Relaxed structures: AgIn4AlTe8

In AgIn4AlTe8, one Te atom in 16 (next to 1 Ag and 2 In) was replaced by Sb or Bi. All runs used one cell of 28 atoms, in which the atoms and the lattice relaxed.

AgIn4AlTe8 (P-42m), relaxed in LDA (CP2K):
{"group": "P-42m", "cell": {"a": 6.156, "c": 12.183}, "sites": [["Ag", "1a", 0, 0, 0], ["Al", "1b", 0.5, 0.5, 0.5], ["In", "4m", 0, 0.5, 0.2485], ["Te", "4n", 0.2335, 0.2335, 0.6023], ["Te", "4n", 0.2743, 0.2743, 0.1107]]}

Sb substituting for Te (next to 1 Ag and 2 In) in AgIn4AlTe8 (P-42m), 1 in 16, spin-polarized, relaxed in r2SCAN (our DFT code):
28
Lattice="-6.3118 6.3118 0 -6.1656 -6.1656 0.0124 6.2271 -0.0846 12.6446" pbc="T T T"
Ag -0.028 -0.028 0.029
Ag -6.239 0.073 0.03
Te -4.563 -1.639 1.49
Te -7.951 1.748 1.49
Te -1.692 1.686 1.481
Te -4.625 4.62 1.481
In -6.206 -3.061 3.211
In -3.129 0.028 3.176
In -9.373 0.106 3.211
In -6.284 3.183 3.176
Te -4.702 -4.702 5.025
Te -1.462 -1.462 4.976
Te -7.715 -1.403 5.005
Te -4.779 1.533 4.981
Al -3.072 -3.072 6.334
Al -3.165 3.147 6.337
Te -1.463 -4.738 7.619
Te -4.738 -1.463 7.619
Te 1.531 -1.519 7.638
Te -1.519 1.531 7.638
In 0.036 -3.139 9.429
In -3.139 0.036 9.429
In 3.049 0.053 9.549
In 0.053 3.049 9.549
Te -1.669 -1.669 11.109
Te -4.616 1.695 11.129
Te -1.729 4.583 11.071
Sb 1.697 1.697 11.336

Sb substituting for Te (next to 1 Ag and 2 In) in AgIn4AlTe8 (P-42m), 1 in 16, spin-polarized, relaxed in PBEsol (our DFT code):
28
Lattice="-6.2309 6.2309 0 -6.071 -6.071 0.0127 6.139 -0.0919 12.3371" pbc="T T T"
Ag -0.031 -0.031 0.027
Ag -6.173 0.058 0.063
Te -1.709 1.701 1.343
Te -4.53 4.522 1.343
Te -4.452 -1.655 1.352
Te -7.886 1.778 1.352
In -6.113 -3.013 3.101
In -3.086 0.032 3.067
In -9.244 0.118 3.101
In -6.199 3.145 3.067
Te -4.67 -4.67 4.927
Te -1.392 -1.392 4.868
Te -7.559 -1.328 4.896
Te -4.754 1.477 4.88
Al -3.022 -3.022 6.181
Al -3.119 3.112 6.189
Te -1.396 -4.713 7.408
Te 1.476 -1.451 7.436
Te -4.713 -1.396 7.408
Te -1.451 1.476 7.436
In 0.044 -3.099 9.232
In -3.099 0.044 9.232
In 3.011 0.063 9.358
In 0.063 3.011 9.358
Te -1.7 -1.7 10.917
Te -1.761 4.47 10.884
Te -4.515 1.716 10.951
Sb 1.713 1.713 11.178

Sb substituting for Te (next to 1 Ag and 2 In) in AgIn4AlTe8 (P-42m), 1 in 16, spin-polarized, relaxed in LDA (CP2K):
28
Lattice="-6.1826 6.1826 0 -6.0274 -6.0274 0.0126 6.0932 -0.0893 12.3039" pbc="T T T"
Ag -0.028 -0.028 0.038
Ag -6.117 0.066 0.059
Te -1.703 1.697 1.347
Te -4.486 4.48 1.347
Te -4.417 -1.649 1.356
Te -7.832 1.765 1.356
In -6.068 -2.993 3.1
In -3.062 0.03 3.064
In -9.175 0.115 3.1
In -6.153 3.121 3.064
Te -4.639 -4.639 4.92
Te -1.379 -1.379 4.86
Te -7.503 -1.32 4.889
Te -4.723 1.46 4.867
Al -2.999 -2.999 6.165
Al -3.099 3.084 6.169
Te -1.381 -4.681 7.387
Te -4.681 -1.381 7.387
Te 1.459 -1.441 7.411
Te -1.441 1.459 7.411
In 0.039 -3.072 9.206
In -3.072 0.039 9.206
In 2.986 0.061 9.318
In 0.061 2.986 9.318
Te -1.685 -1.685 10.891
Te -4.475 1.708 10.919
Te -1.747 4.436 10.85
Sb 1.696 1.696 11.116

Bi substituting for Te (next to 1 Ag and 2 In) in AgIn4AlTe8 (P-42m), 1 in 16, spin-polarized, relaxed in r2SCAN (our DFT code):
28
Lattice="-6.3345 6.3345 0 -6.2004 -6.2004 -0.0006 6.2682 -0.0664 12.5782" pbc="T T T"
Ag -6.38 -0.045 0.128
Te -4.545 -1.65 1.459
Te -1.665 1.682 1.467
Te -7.985 1.79 1.459
Te -4.652 4.669 1.467
In -6.225 -3.066 3.169
In -3.129 0.042 3.157
In -9.401 0.109 3.169
In -6.292 3.206 3.157
Te -1.467 -1.467 4.944
Te -4.711 -4.711 4.972
Te -7.741 -1.407 4.953
Te -4.783 1.552 4.952
Al -3.083 -3.083 6.291
Al -3.16 3.174 6.3
Te -1.474 -4.755 7.558
Te -4.755 -1.474 7.558
Te 1.552 -1.513 7.587
Te -1.513 1.552 7.587
In 0.058 -3.17 9.356
In -3.17 0.058 9.356
In 3.089 0.047 9.51
In 0.047 3.089 9.51
Te -1.693 -1.693 11.005
Te -1.743 4.591 11.018
Te -4.624 1.71 11.058
Bi 1.752 1.752 11.398
Ag -0.106 6.229 12.542

Bi substituting for Te (next to 1 Ag and 2 In) in AgIn4AlTe8 (P-42m), 1 in 16, spin-polarized, relaxed in PBEsol (our DFT code):
28
Lattice="-6.2542 6.2542 0 -6.1123 -6.1123 -0.0056 6.189 -0.0652 12.2657" pbc="T T T"
Ag -6.299 -0.045 0.132
Te -4.438 -1.664 1.309
Te -1.671 1.694 1.34
Te -7.919 1.817 1.309
Te -4.56 4.583 1.34
In -3.09 0.041 3.044
In -6.213 3.164 3.044
In -6.129 -3.015 3.057
In -9.269 0.125 3.057
Te -1.4 -1.4 4.833
Te -7.59 -1.336 4.844
Te -4.761 1.493 4.848
Te -4.679 -4.679 4.872
Al -3.033 -3.033 6.134
Al -3.118 3.137 6.146
Te -1.409 -4.731 7.342
Te -4.731 -1.409 7.342
Te 1.497 -1.446 7.381
Te -1.446 1.497 7.381
In 0.058 -3.124 9.154
In -3.124 0.058 9.154
In 3.046 0.066 9.311
In 0.066 3.046 9.311
Te -1.731 -1.731 10.817
Te -1.766 4.488 10.82
Te -4.522 1.732 10.872
Bi 1.784 1.784 11.232
Ag -0.108 6.146 12.219
